Relaxed structures from a DFT study of Cu substituting for Si at the Σ11 (113)[1-10] symmetric tilt grain boundary in fluorite NiSi2

They can include metastable forms and reference structures, such as a clean host or a free molecule. Learned potentials proposed many of the starting structures, and made any amorphous part.

A periodic cell (CuNi32Si63), relaxed in r2SCAN:
96
Lattice="10.7722 0 0 0 10.7722 0 0 0 10.7722" pbc="T T T"
Ni 10.767 0.005 0.002
Ni 2.693 2.691 0.002
Ni 5.386 5.384 0.002
Ni 8.073 8.083 0.002
Si 1.344 1.347 1.345
Si 4.127 1.348 1.346
Cu 6.73 1.349 1.345
Si 9.334 1.347 1.347
Si 6.73 3.949 1.346
Si 1.344 4.039 1.346
Si 9.428 4.044 1.339
Si 1.344 6.733 1.345
Si 4.039 6.734 1.346
Si 6.73 6.732 1.345
Si 9.421 6.733 1.346
Si 1.344 9.428 1.345
Si 4.032 9.423 1.339
Si 6.73 9.516 1.345
Si 4.033 4.044 1.353
Si 9.427 9.423 1.351
Ni 2.692 0.004 2.689
Ni 10.768 2.69 2.689
Ni 2.679 5.399 2.693
Ni 8.074 5.383 2.689
Ni 0.009 8.068 2.693
Ni 5.387 8.083 2.688
Ni 5.309 2.767 2.769
Ni 8.151 10.698 2.767
Si 1.344 1.347 4.038
Si 6.731 1.347 3.951
Si 9.427 1.34 4.043
Si 4.032 1.354 4.043
Si 1.342 4.039 4.037
Si 6.724 4.044 4.043
Si 9.416 4.032 4.031
Si 1.345 6.733 4.041
Si 4.038 6.736 4.036
Si 6.73 6.733 4.037
Si 9.421 6.73 4.036
Si 1.346 9.428 4.036
Si 4.045 9.435 4.031
Si 6.735 9.422 4.042
Si 4.01 4.067 4.066
Si 9.451 9.4 4.066
Ni 0.01 -0.001 5.397
Ni 5.386 0.004 5.383
Ni 2.678 2.695 5.398
Ni 8.075 2.69 5.383
Ni 5.382 5.399 5.397
Ni 10.769 5.386 5.383
Ni 2.692 8.081 5.384
Ni 8.077 8.068 5.396
Si 1.344 1.346 6.731
Si 4.038 1.348 6.732
Si 6.73 1.347 6.731
Si 9.423 1.347 6.732
Si 1.345 4.043 6.732
Si 4.038 4.039 6.734
Si 6.731 4.039 6.732
Si 9.422 4.039 6.729
Si 1.344 6.733 6.732
Si 4.035 6.734 6.732
Si 6.73 6.733 6.731
Si 9.426 6.734 6.732
Si 1.344 9.425 6.732
Si 4.038 9.428 6.73
Si 6.73 9.428 6.732
Si 9.421 9.428 6.734
Ni 2.678 0 8.066
Ni 8.074 0.003 8.08
Ni 0.011 2.695 8.066
Ni 5.387 2.691 8.08
Ni 2.692 5.386 8.08
Ni 8.078 5.399 8.067
Ni 5.382 8.068 8.067
Ni 10.769 8.081 8.079
Si 1.344 1.348 9.427
Si 4.032 1.342 9.42
Si 9.428 1.354 9.419
Si 1.346 4.039 9.426
Si 4.045 4.032 9.433
Si 6.737 4.044 9.421
Si 9.451 4.067 9.398
Si 1.344 6.734 9.422
Si 4.038 6.731 9.427
Si 6.73 6.734 9.427
Si 9.422 6.736 9.426
Si 1.341 9.428 9.427
Si 4.01 9.4 9.398
Si 6.723 9.423 9.42
Si 9.416 9.434 9.433
Si 6.731 1.347 9.513
Ni 8.152 2.768 10.695
Ni 5.309 10.7 10.696
Ni 0.009 5.399 10.77
Ni 2.679 8.069 10.77

A periodic cell (CuNi42Si83), relaxed in r2SCAN with the first 21 atoms held:
126
Lattice="5.7128 -6.3158 0 5.7128 6.3158 0 0 0 23.3645" pbc="T T T"
Si 3.197 -3.366 0
Si 7.006 -3.366 0
Si 5.135 -1.866 0
Si 8.944 -1.866 0
Ni 1.745 0.496 0
Ni 5.553 0.496 0
Ni 9.362 0.496 0
Si 5.102 2.95 0
Si 7.039 4.45 0
Si 3.672 -0.09 1.33
Si 7.48 -0.09 1.33
Si 11.289 -0.09 1.33
Ni 3.865 -2.356 1.942
Ni 7.674 -2.356 1.942
Ni 5.769 3.96 1.942
Ni 3.865 -2.356 21.422
Ni 7.674 -2.356 21.422
Ni 5.769 3.96 21.422
Si 3.672 -0.09 22.034
Si 7.48 -0.09 22.034
Si 11.289 -0.09 22.034
Si 1.86 1.625 2.091
Si 5.672 1.626 2.092
Si 9.48 1.625 2.099
Si 5.741 -2.886 3.058
Si 3.838 3.444 3.067
Si 7.648 3.431 3.058
Ni 3.784 1.091 3.345
Ni 5.692 -5.232 3.356
Ni 7.594 1.085 3.354
Si 3.81 -1.18 3.853
Si 7.619 -1.185 3.869
Si 5.715 5.13 3.869
Si 1.893 0.536 4.574
Si 5.693 0.536 4.568
Si 9.506 0.534 4.589
Ni 1.927 -1.723 5.12
Ni 5.705 -1.722 5.12
Ni 9.528 -1.701 5.144
Si 3.797 2.309 5.348
Si 5.701 -4.03 5.367
Si 7.609 2.286 5.365
Si 3.817 -2.313 6.326
Si 7.621 -2.278 6.316
Si 5.724 4.037 6.312
Ni 1.908 1.735 6.536
Ni 5.688 1.734 6.527
Ni 9.511 1.697 6.556
Si 1.952 -0.53 7.088
Si 5.695 -0.53 7.091
Si 9.534 -0.576 7.206
Si 5.73 -5.129 7.824
Si 3.809 1.143 7.794
Si 7.583 1.184 7.815
Ni 3.827 -1.136 8.326
Ni 7.54 -1.072 8.275
Ni 5.83 5.249 8.264
Si 3.773 -3.467 8.636
Si 7.636 -3.389 8.646
Si 5.619 2.937 8.64
Si 1.923 -1.636 9.592
Si 5.748 -1.64 9.595
Cu 9.559 -1.619 9.606
Ni 3.749 2.189 9.744
Ni 7.528 2.343 9.732
Ni 5.667 -3.979 9.752
Si 5.722 -6.298 10.339
Si 7.781 0.036 10.335
Si 3.899 0.003 10.368
Si 6.191 1.853 11.627
Si 4.312 3.438 11.596
Si 4.345 -4.432 11.688
Si 6.295 -2.947 11.69
Ni 2.001 -0.523 11.697
Ni 5.837 -0.518 11.691
Si 2.441 1.84 11.659
Si 8.146 3.351 11.682
Ni 9.622 -0.422 11.802
Si 0.107 0.099 13.024
Si 3.902 0.072 13.005
Si 7.695 0.106 13.021
Ni 5.645 -3.949 13.64
Ni 3.753 2.355 13.598
Ni 7.509 2.357 13.632
Si 1.911 -1.632 13.781
Si 5.738 -1.621 13.782
Si 9.545 -1.629 13.784
Si 3.747 -3.436 14.736
Si 7.585 -3.428 14.738
Si 5.651 2.899 14.753
Ni 3.808 -1.089 15.032
Ni 7.621 -1.089 15.048
Ni 5.72 5.235 15.057
Si 5.693 -5.13 15.548
Si 3.791 1.185 15.53
Si 7.594 1.181 15.542
Si 1.907 -0.533 16.259
Si 5.707 -0.537 16.254
Si 9.518 -0.531 16.252
Ni 1.885 1.72 16.82
Ni 5.685 1.717 16.824
Ni 9.492 1.722 16.823
Si 3.807 -2.287 17.035
Si 7.617 -2.289 17.042
Si 5.713 4.027 17.046
Si 5.689 -4.025 18.006
Si 3.785 2.292 18.011
Si 7.591 2.29 18.012
Ni 1.907 -1.717 18.229
Ni 5.711 -1.718 18.226
Ni 9.522 -1.714 18.226
Si 1.885 0.535 18.791
Si 5.69 0.533 18.794
Si 9.499 0.537 18.792
Si 3.805 -1.184 19.503
Si 7.611 -1.184 19.501
Si 5.708 5.133 19.502
Ni 5.685 -5.23 20.013
Ni 3.78 1.086 20.016
Ni 7.587 1.085 20.016
Si 5.74 -2.881 20.302
Si 3.837 3.436 20.302
Si 7.646 3.435 20.304
Si 1.857 1.625 21.274
Si 5.666 1.625 21.274
Si 9.475 1.626 21.273

A periodic cell (CuNi42Si83), relaxed in r2SCAN with the first 21 atoms held:
126
Lattice="5.7128 -6.3158 0 5.7128 6.3158 0 0 0 23.3645" pbc="T T T"
Si 3.197 -3.366 0
Si 7.006 -3.366 0
Si 5.135 -1.866 0
Si 8.944 -1.866 0
Ni 1.745 0.496 0
Ni 5.553 0.496 0
Ni 9.362 0.496 0
Si 5.102 2.95 0
Si 7.039 4.45 0
Si 3.672 -0.09 1.33
Si 7.48 -0.09 1.33
Si 11.289 -0.09 1.33
Ni 3.865 -2.356 1.942
Ni 7.674 -2.356 1.942
Ni 5.769 3.96 1.942
Ni 3.865 -2.356 21.422
Ni 7.674 -2.356 21.422
Ni 5.769 3.96 21.422
Si 3.672 -0.09 22.034
Si 7.48 -0.09 22.034
Si 11.289 -0.09 22.034
Si 1.867 1.624 2.091
Si 5.677 1.624 2.092
Si 9.494 1.624 2.095
Si 5.745 -2.881 3.067
Si 3.839 3.436 3.063
Si 7.649 3.438 3.066
Ni 7.608 1.081 3.348
Ni 5.71 -5.229 3.37
Ni 3.791 1.082 3.351
Si 3.819 -1.19 3.869
Si 7.624 -1.19 3.867
Si 5.723 5.133 3.862
Si 1.909 0.539 4.597
Si 5.707 0.526 4.562
Si 9.517 0.537 4.575
Ni 5.728 -1.726 5.149
Ni 9.535 -1.717 5.141
Ni 1.921 -1.715 5.151
Si 5.728 -4.032 5.381
Si 3.81 2.283 5.358
Si 7.625 2.287 5.351
Si 3.825 -2.287 6.346
Si 7.639 -2.298 6.335
Si 5.728 4.039 6.312
Ni 5.719 1.708 6.526
Ni 1.933 1.721 6.59
Ni 9.521 1.721 6.552
Si 5.739 -0.558 7.128
Si 1.934 -0.532 7.132
Si 9.533 -0.538 7.119
Si 5.714 -5.115 7.83
Si 7.622 1.131 7.79
Si 3.857 1.183 7.859
Ni 5.731 5.264 8.328
Ni 3.831 -1.089 8.355
Ni 7.651 -1.143 8.353
Si 5.73 2.935 8.551
Si 7.672 -3.47 8.682
Si 3.798 -3.449 8.656
Si 1.918 -1.695 9.57
Si 5.73 -1.627 9.612
Si 9.577 -1.601 9.628
Ni 7.524 2.312 9.672
Ni 5.682 -3.956 9.789
Ni 4.008 2.373 9.819
Si 0.074 0.039 10.403
Si 3.855 0.043 10.42
Si 7.659 0.118 10.351
Cu 1.988 1.53 10.848
Si 5.862 1.806 11.379
Si 4.305 -4.406 11.673
Si 6.432 -2.85 11.702
Ni 1.964 -0.75 11.692
Ni 5.788 -0.508 11.679
Ni 9.52 -0.417 11.683
Si 8.005 3.242 11.675
Si 3.251 3.453 11.704
Si 0.081 0.062 12.98
Si 3.802 0.087 12.979
Si 7.632 0.118 13.013
Ni 5.649 -3.951 13.568
Ni 7.39 2.328 13.633
Ni 3.851 2.374 13.614
Si 1.872 -1.676 13.79
Si 5.693 -1.608 13.758
Si 9.539 -1.593 13.752
Si 3.716 -3.46 14.675
Si 7.593 -3.456 14.692
Si 5.632 2.939 14.82
Ni 3.785 -1.114 15.023
Ni 7.612 -1.121 15.026
Ni 5.691 5.269 15.049
Si 5.676 -5.106 15.52
Si 3.784 1.168 15.522
Si 7.554 1.155 15.538
Si 5.693 -0.556 16.238
Si 1.891 -0.533 16.24
Si 9.491 -0.529 16.25
Ni 1.875 1.716 16.799
Ni 5.669 1.705 16.846
Ni 9.464 1.727 16.79
Si 3.792 -2.292 17.021
Si 7.607 -2.299 17.026
Si 5.693 4.037 17.052
Si 5.673 -4.029 17.978
Si 3.764 2.286 18.008
Si 7.581 2.287 18.01
Ni 1.892 -1.717 18.219
Ni 5.701 -1.724 18.22
Ni 9.506 -1.715 18.227
Si 1.878 0.536 18.779
Si 5.683 0.526 18.804
Si 9.487 0.54 18.775
Si 3.794 -1.188 19.493
Si 7.599 -1.187 19.497
Si 5.697 5.135 19.502
Ni 5.677 -5.226 19.994
Ni 3.769 1.083 20.018
Ni 7.587 1.083 20.018
Si 5.738 -2.882 20.295
Si 3.832 3.435 20.299
Si 7.643 3.435 20.298
Si 1.846 1.624 21.269
Si 5.661 1.624 21.271
Si 9.473 1.624 21.27

A periodic cell (CuNi42Si83), relaxed in r2SCAN with the first 21 atoms held:
126
Lattice="5.7128 -6.3158 0 5.7128 6.3158 0 0 0 23.3645" pbc="T T T"
Si 3.197 -3.366 0
Si 7.006 -3.366 0
Si 5.135 -1.866 0
Si 8.944 -1.866 0
Ni 1.745 0.496 0
Ni 5.553 0.496 0
Ni 9.362 0.496 0
Si 5.102 2.95 0
Si 7.039 4.45 0
Si 3.672 -0.09 1.33
Si 7.48 -0.09 1.33
Si 11.289 -0.09 1.33
Ni 3.865 -2.356 1.942
Ni 7.674 -2.356 1.942
Ni 5.769 3.96 1.942
Ni 3.865 -2.356 21.422
Ni 7.674 -2.356 21.422
Ni 5.769 3.96 21.422
Si 3.672 -0.09 22.034
Si 7.48 -0.09 22.034
Si 11.289 -0.09 22.034
Si 1.859 1.625 2.094
Si 5.67 1.626 2.092
Si 9.478 1.625 2.093
Si 5.742 -2.882 3.068
Si 3.837 3.435 3.058
Si 7.648 3.435 3.057
Ni 3.784 1.087 3.349
Ni 5.685 -5.229 3.354
Ni 7.593 1.087 3.352
Si 3.813 -1.183 3.86
Si 7.614 -1.182 3.86
Si 5.714 5.133 3.862
Si 1.885 0.539 4.574
Si 5.695 0.533 4.568
Si 9.505 0.542 4.582
Ni 1.917 -1.715 5.122
Ni 5.719 -1.717 5.138
Ni 9.52 -1.714 5.124
Si 5.699 -4.028 5.374
Si 3.793 2.294 5.353
Si 7.605 2.295 5.356
Si 3.812 -2.276 6.326
Si 7.626 -2.279 6.324
Si 5.718 4.019 6.297
Ni 1.892 1.721 6.539
Ni 5.697 1.714 6.534
Ni 9.508 1.733 6.551
Si 1.913 -0.539 7.11
Si 5.721 -0.534 7.113
Si 9.538 -0.521 7.102
Si 3.793 1.181 7.813
Si 7.609 1.198 7.819
Si 5.708 -5.148 7.898
Ni 5.722 5.186 8.245
Ni 3.818 -1.08 8.329
Ni 7.646 -1.059 8.318
Si 3.742 -3.407 8.618
Si 7.594 -3.403 8.602
Si 5.67 2.885 8.621
Si 1.877 -1.582 9.63
Si 9.589 -1.603 9.594
Si 5.762 -1.546 9.596
Ni 5.654 -3.812 9.696
Ni 3.734 2.335 9.732
Ni 7.544 2.356 9.746
Cu 0.134 0.059 10.379
Si 3.918 0.076 10.357
Si 7.734 0.089 10.361
Si 4.44 -4.534 11.579
Si 6.275 -2.93 11.683
Ni 9.552 -0.56 11.736
Ni 5.848 -0.462 11.705
Si 2.398 1.808 11.653
Si 6.249 1.896 11.685
Si 8.266 3.323 11.691
Si 4.331 3.37 11.677
Ni 2.158 -0.582 11.761
Si 0.13 0.076 12.899
Si 3.946 0.09 13.046
Si 7.72 0.093 13.04
Ni 5.647 -3.957 13.626
Ni 3.72 2.341 13.633
Ni 7.538 2.354 13.64
Si 1.941 -1.642 13.8
Si 5.743 -1.622 13.78
Si 9.531 -1.638 13.792
Si 3.764 -3.435 14.745
Si 5.655 2.892 14.737
Si 7.565 -3.429 14.756
Ni 5.719 5.24 15.014
Ni 3.832 -1.096 15.065
Ni 7.617 -1.09 15.06
Si 5.691 -5.134 15.531
Si 3.789 1.175 15.551
Si 7.597 1.181 15.553
Si 1.901 -0.537 16.243
Si 9.527 -0.533 16.247
Si 5.716 -0.532 16.273
Ni 1.878 1.714 16.827
Ni 5.685 1.727 16.825
Ni 9.497 1.717 16.828
Si 3.815 -2.295 17.05
Si 7.616 -2.294 17.05
Si 5.714 4.037 17.028
Si 5.688 -4.027 18.009
Si 3.783 2.291 18.013
Si 7.593 2.292 18.01
Ni 1.905 -1.714 18.221
Ni 5.717 -1.717 18.24
Ni 9.526 -1.715 18.223
Si 1.883 0.534 18.795
Si 5.691 0.537 18.794
Si 9.499 0.535 18.795
Si 3.803 -1.183 19.502
Si 7.617 -1.182 19.504
Si 5.71 5.131 19.5
Ni 5.684 -5.231 20.015
Ni 3.78 1.086 20.017
Ni 7.589 1.088 20.016
Si 5.742 -2.883 20.307
Si 3.837 3.437 20.302
Si 7.645 3.438 20.301
Si 1.857 1.625 21.274
Si 5.666 1.625 21.275
Si 9.475 1.626 21.274

A periodic cell (CuNi42Si83), relaxed in r2SCAN with the first 21 atoms held:
126
Lattice="5.7128 -6.3158 0 5.7128 6.3158 0 0 0 23.3645" pbc="T T T"
Si 3.197 -3.366 0
Si 7.006 -3.366 0
Si 5.135 -1.866 0
Si 8.944 -1.866 0
Ni 1.745 0.496 0
Ni 5.553 0.496 0
Ni 9.362 0.496 0
Si 5.102 2.95 0
Si 7.039 4.45 0
Si 3.672 -0.09 1.33
Si 7.48 -0.09 1.33
Si 11.289 -0.09 1.33
Ni 3.865 -2.356 1.942
Ni 7.674 -2.356 1.942
Ni 5.769 3.96 1.942
Ni 3.865 -2.356 21.422
Ni 7.674 -2.356 21.422
Ni 5.769 3.96 21.422
Si 3.672 -0.09 22.034
Si 7.48 -0.09 22.034
Si 11.289 -0.09 22.034
Si 1.865 1.624 2.091
Si 5.675 1.625 2.091
Si 9.489 1.624 2.093
Si 5.744 -2.88 3.067
Si 3.838 3.436 3.062
Si 7.649 3.437 3.061
Ni 3.789 1.083 3.347
Ni 7.603 1.082 3.345
Ni 5.702 -5.229 3.363
Si 3.818 -1.187 3.866
Si 7.622 -1.189 3.868
Si 5.718 5.133 3.862
Si 1.901 0.542 4.586
Si 5.705 0.528 4.56
Si 9.512 0.534 4.573
Ni 1.919 -1.712 5.14
Ni 5.726 -1.721 5.149
Ni 9.531 -1.717 5.142
Si 7.618 2.29 5.347
Si 5.719 -4.028 5.372
Si 3.805 2.288 5.352
Si 3.819 -2.294 6.331
Si 7.638 -2.287 6.347
Si 5.725 4.035 6.31
Ni 5.715 1.71 6.519
Ni 9.515 1.715 6.542
Ni 1.922 1.729 6.57
Si 1.92 -0.529 7.116
Si 5.736 -0.548 7.125
Si 9.532 -0.538 7.127
Si 5.718 -5.12 7.82
Si 3.835 1.167 7.826
Si 7.615 1.17 7.808
Ni 3.818 -1.1 8.333
Ni 5.727 5.249 8.316
Ni 7.652 -1.099 8.351
Si 3.776 -3.442 8.63
Si 5.676 2.922 8.563
Si 7.664 -3.447 8.687
Si 1.906 -1.613 9.587
Si 5.749 -1.635 9.589
Ni 5.67 -3.947 9.735
Si 9.576 -1.618 9.664
Ni 7.506 2.372 9.696
Ni 3.904 2.262 9.779
Si 5.791 -6.204 10.358
Si 3.901 0.016 10.378
Si 7.694 0.13 10.352
Si 5.952 1.834 11.472
Si 4.286 -4.334 11.662
Si 6.327 -2.968 11.685
Ni 1.985 -0.506 11.678
Ni 5.826 -0.548 11.677
Ni 9.576 -0.269 11.682
Si 2.53 1.875 11.695
Si 8.022 3.357 11.673
Cu 4.242 3.602 11.707
Si 5.777 -6.203 13.009
Si 3.888 0.034 13.011
Si 7.67 0.132 13.006
Ni 5.62 -3.941 13.626
Ni 3.805 2.281 13.649
Ni 7.412 2.372 13.613
Si 9.54 -1.607 13.715
Si 1.87 -1.616 13.765
Si 5.729 -1.626 13.771
Si 3.704 -3.45 14.708
Si 7.594 -3.441 14.709
Si 5.617 2.931 14.803
Ni 3.784 -1.117 15.03
Ni 7.619 -1.095 15.021
Ni 5.703 5.262 15.053
Si 5.679 -5.112 15.545
Si 7.559 1.182 15.523
Si 3.791 1.155 15.564
Si 5.701 -0.548 16.24
Si 9.501 -0.534 16.236
Si 1.891 -0.528 16.253
Ni 1.876 1.727 16.815
Ni 9.465 1.719 16.804
Ni 5.681 1.707 16.851
Si 3.792 -2.297 17.03
Si 7.612 -2.284 17.025
Si 5.702 4.035 17.051
Si 5.673 -4.027 17.991
Si 3.773 2.29 18.014
Si 7.585 2.289 18.017
Ni 1.897 -1.713 18.227
Ni 5.703 -1.721 18.218
Ni 9.513 -1.713 18.222
Si 1.879 0.538 18.788
Si 5.688 0.527 18.807
Si 9.489 0.538 18.781
Si 3.798 -1.184 19.498
Si 7.604 -1.187 19.496
Si 5.7 5.136 19.502
Ni 5.677 -5.227 20.003
Ni 3.772 1.085 20.02
Ni 7.589 1.082 20.023
Si 5.738 -2.88 20.297
Si 3.834 3.437 20.3
Si 7.644 3.435 20.302
Si 1.849 1.624 21.271
Si 5.663 1.625 21.273
Si 9.474 1.624 21.273

A periodic cell (CuNi42Si83), relaxed in r2SCAN with the first 21 atoms held:
126
Lattice="5.7128 -6.3158 0 5.7128 6.3158 0 0 0 23.3645" pbc="T T T"
Si 3.197 -3.366 0
Si 7.006 -3.366 0
Si 5.135 -1.866 0
Si 8.944 -1.866 0
Ni 1.745 0.496 0
Ni 5.553 0.496 0
Ni 9.362 0.496 0
Si 5.102 2.95 0
Si 7.039 4.45 0
Si 3.672 -0.09 1.33
Si 7.48 -0.09 1.33
Si 11.289 -0.09 1.33
Ni 3.865 -2.356 1.942
Ni 7.674 -2.356 1.942
Ni 5.769 3.96 1.942
Ni 3.865 -2.356 21.422
Ni 7.674 -2.356 21.422
Ni 5.769 3.96 21.422
Si 3.672 -0.09 22.034
Si 7.48 -0.09 22.034
Si 11.289 -0.09 22.034
Si 1.867 1.627 2.087
Si 5.68 1.626 2.089
Si 9.485 1.624 2.09
Si 5.746 -2.873 3.069
Si 3.839 3.443 3.065
Si 7.649 3.429 3.056
Ni 5.697 -5.223 3.345
Ni 3.793 1.09 3.334
Ni 7.603 1.079 3.347
Si 3.819 -1.18 3.861
Si 7.626 -1.191 3.881
Si 5.72 5.138 3.858
Si 1.9 0.524 4.55
Si 5.7 0.543 4.564
Si 9.518 0.547 4.574
Ni 1.92 -1.73 5.126
Ni 5.725 -1.701 5.138
Ni 9.538 -1.7 5.135
Si 3.803 2.298 5.348
Si 7.622 2.283 5.348
Si 5.732 -4.016 5.364
Si 3.832 -2.274 6.323
Si 5.723 4.044 6.309
Si 7.637 -2.299 6.373
Ni 1.921 1.669 6.492
Ni 5.708 1.734 6.522
Ni 9.536 1.742 6.535
Si 1.93 -0.551 7.107
Si 5.728 -0.517 7.12
Si 9.559 -0.508 7.114
Si 5.773 -5.095 7.847
Si 3.786 1.212 7.849
Si 7.624 1.222 7.791
Ni 3.837 -1.099 8.333
Ni 7.653 -0.976 8.332
Ni 5.737 5.223 8.324
Si 3.791 -3.434 8.611
Cu 7.626 -3.389 8.585
Si 5.708 2.896 8.568
Si 5.805 -1.693 9.557
Si 9.516 -1.682 9.562
Si 1.937 -1.608 9.584
Ni 7.558 2.377 9.725
Ni 5.575 -4.019 9.813
Ni 3.956 2.282 9.838
Si 3.936 0.021 10.361
Si 0.073 0.053 10.353
Si 7.721 0.105 10.359
Si 2.451 1.844 11.619
Si 6.185 1.859 11.591
Si 4.311 -4.457 11.716
Si 6.283 -2.96 11.673
Ni 2.018 -0.508 11.689
Ni 5.838 -0.519 11.682
Ni 9.615 -0.507 11.691
Si 4.33 3.43 11.729
Si 8.137 3.37 11.688
Si 0.088 0.085 13.012
Si 3.901 0.079 13.013
Si 7.69 0.084 13.015
Ni 5.615 -3.961 13.631
Ni 3.707 2.348 13.629
Ni 7.489 2.342 13.618
Si 1.9 -1.634 13.778
Si 5.717 -1.63 13.774
Si 9.516 -1.617 13.798
Si 3.727 -3.443 14.739
Si 7.545 -3.437 14.753
Si 5.632 2.881 14.756
Ni 3.791 -1.094 15.032
Ni 7.602 -1.091 15.043
Ni 5.699 5.231 15.038
Si 3.766 1.175 15.549
Si 7.572 1.179 15.543
Si 5.674 -5.134 15.551
Si 1.885 -0.538 16.257
Si 5.69 -0.54 16.253
Si 9.5 -0.534 16.261
Ni 1.861 1.714 16.831
Ni 5.667 1.713 16.829
Ni 9.474 1.717 16.823
Si 3.794 -2.292 17.036
Si 7.604 -2.293 17.043
Si 5.7 4.025 17.041
Si 5.669 -4.028 18.011
Si 3.767 2.287 18.016
Si 7.575 2.287 18.014
Ni 1.894 -1.719 18.226
Ni 5.701 -1.719 18.225
Ni 9.512 -1.719 18.226
Si 1.873 0.531 18.798
Si 5.681 0.532 18.797
Si 9.489 0.534 18.795
Si 3.794 -1.185 19.502
Si 7.603 -1.186 19.502
Si 5.699 5.131 19.503
Ni 5.675 -5.231 20.015
Ni 3.772 1.084 20.019
Ni 7.581 1.083 20.017
Si 5.738 -2.881 20.304
Si 3.834 3.435 20.304
Si 7.642 3.434 20.304
Si 1.851 1.624 21.274
Si 5.661 1.625 21.274
Si 9.468 1.624 21.275

A periodic cell (CuNi42Si83), relaxed in r2SCAN with the first 21 atoms held:
126
Lattice="5.7128 -6.3158 0 5.7128 6.3158 0 0 0 23.3645" pbc="T T T"
Si 3.197 -3.366 0
Si 7.006 -3.366 0
Si 5.135 -1.866 0
Si 8.944 -1.866 0
Ni 1.745 0.496 0
Ni 5.553 0.496 0
Ni 9.362 0.496 0
Si 5.102 2.95 0
Si 7.039 4.45 0
Si 3.672 -0.09 1.33
Si 7.48 -0.09 1.33
Si 11.289 -0.09 1.33
Ni 3.865 -2.356 1.942
Ni 7.674 -2.356 1.942
Ni 5.769 3.96 1.942
Ni 3.865 -2.356 21.422
Ni 7.674 -2.356 21.422
Ni 5.769 3.96 21.422
Si 3.672 -0.09 22.034
Si 7.48 -0.09 22.034
Si 11.289 -0.09 22.034
Si 1.86 1.625 2.089
Si 5.673 1.624 2.091
Si 9.478 1.624 2.089
Si 5.741 -2.879 3.058
Si 3.837 3.439 3.063
Si 7.646 3.436 3.063
Ni 5.686 -5.231 3.347
Ni 3.783 1.085 3.346
Ni 7.599 1.086 3.356
Si 3.805 -1.186 3.864
Si 7.617 -1.183 3.861
Si 5.712 5.13 3.864
Si 1.885 0.531 4.563
Si 5.695 0.538 4.565
Si 9.509 0.539 4.58
Ni 1.907 -1.718 5.144
Ni 5.714 -1.714 5.135
Ni 9.527 -1.712 5.145
Si 5.692 -4.026 5.351
Si 3.789 2.29 5.35
Si 7.609 2.289 5.361
Si 3.815 -2.292 6.331
Si 7.618 -2.285 6.314
Si 5.715 4.037 6.335
Ni 1.881 1.714 6.525
Ni 5.694 1.724 6.534
Ni 9.517 1.723 6.56
Si 1.907 -0.541 7.12
Si 5.711 -0.532 7.107
Si 9.525 -0.533 7.124
Si 5.715 -5.125 7.837
Si 3.788 1.162 7.792
Si 7.603 1.174 7.802
Ni 3.816 -1.104 8.331
Ni 7.618 -1.087 8.322
Ni 5.717 5.248 8.348
Si 7.591 -3.411 8.582
Si 5.679 2.892 8.614
Si 3.806 -3.452 8.66
Si 1.925 -1.669 9.574
Si 5.716 -1.577 9.584
Si 9.539 -1.622 9.602
Ni 7.546 2.325 9.724
Ni 3.744 2.357 9.668
Ni 5.749 -3.959 9.799
Si 0.148 0.064 10.395
Si 3.835 0.126 10.388
Si 7.706 0.09 10.352
Si 4.326 -4.477 11.681
Si 6.185 -2.791 11.683
Ni 2.021 -0.701 11.683
Ni 5.809 -0.459 11.682
Ni 9.623 -0.492 11.682
Cu 2.124 1.847 11.682
Si 6.118 1.885 11.681
Si 4.087 3.301 11.683
Si 8.139 3.305 11.683
Si 0.146 0.062 12.971
Si 3.832 0.126 12.98
Si 7.705 0.088 13.014
Ni 5.746 -3.961 13.566
Ni 7.542 2.322 13.642
Ni 3.74 2.356 13.697
Si 1.923 -1.672 13.791
Si 5.714 -1.579 13.781
Si 9.538 -1.623 13.762
Si 3.803 -3.455 14.706
Si 7.587 -3.412 14.785
Si 5.676 2.891 14.753
Ni 3.814 -1.109 15.034
Ni 7.616 -1.089 15.042
Ni 5.715 5.247 15.016
Si 5.714 -5.126 15.529
Si 3.787 1.159 15.572
Si 7.601 1.171 15.563
Si 1.905 -0.543 16.245
Si 9.524 -0.533 16.242
Si 5.709 -0.533 16.258
Ni 1.879 1.712 16.841
Ni 5.692 1.722 16.831
Ni 9.514 1.721 16.805
Si 3.814 -2.294 17.035
Si 5.714 4.035 17.029
Si 7.617 -2.288 17.051
Si 5.69 -4.027 18.014
Si 3.788 2.29 18.015
Si 7.606 2.289 18.003
Ni 1.906 -1.719 18.22
Ni 5.714 -1.714 18.229
Ni 9.526 -1.712 18.22
Si 1.884 0.53 18.803
Si 5.694 0.536 18.8
Si 9.508 0.537 18.786
Si 3.803 -1.185 19.5
Si 7.616 -1.182 19.502
Si 5.71 5.132 19.501
Ni 5.685 -5.23 20.019
Ni 3.783 1.085 20.019
Ni 7.598 1.087 20.009
Si 5.741 -2.88 20.305
Si 3.837 3.439 20.3
Si 7.646 3.436 20.3
Si 1.859 1.625 21.275
Si 5.671 1.625 21.273
Si 9.476 1.625 21.275
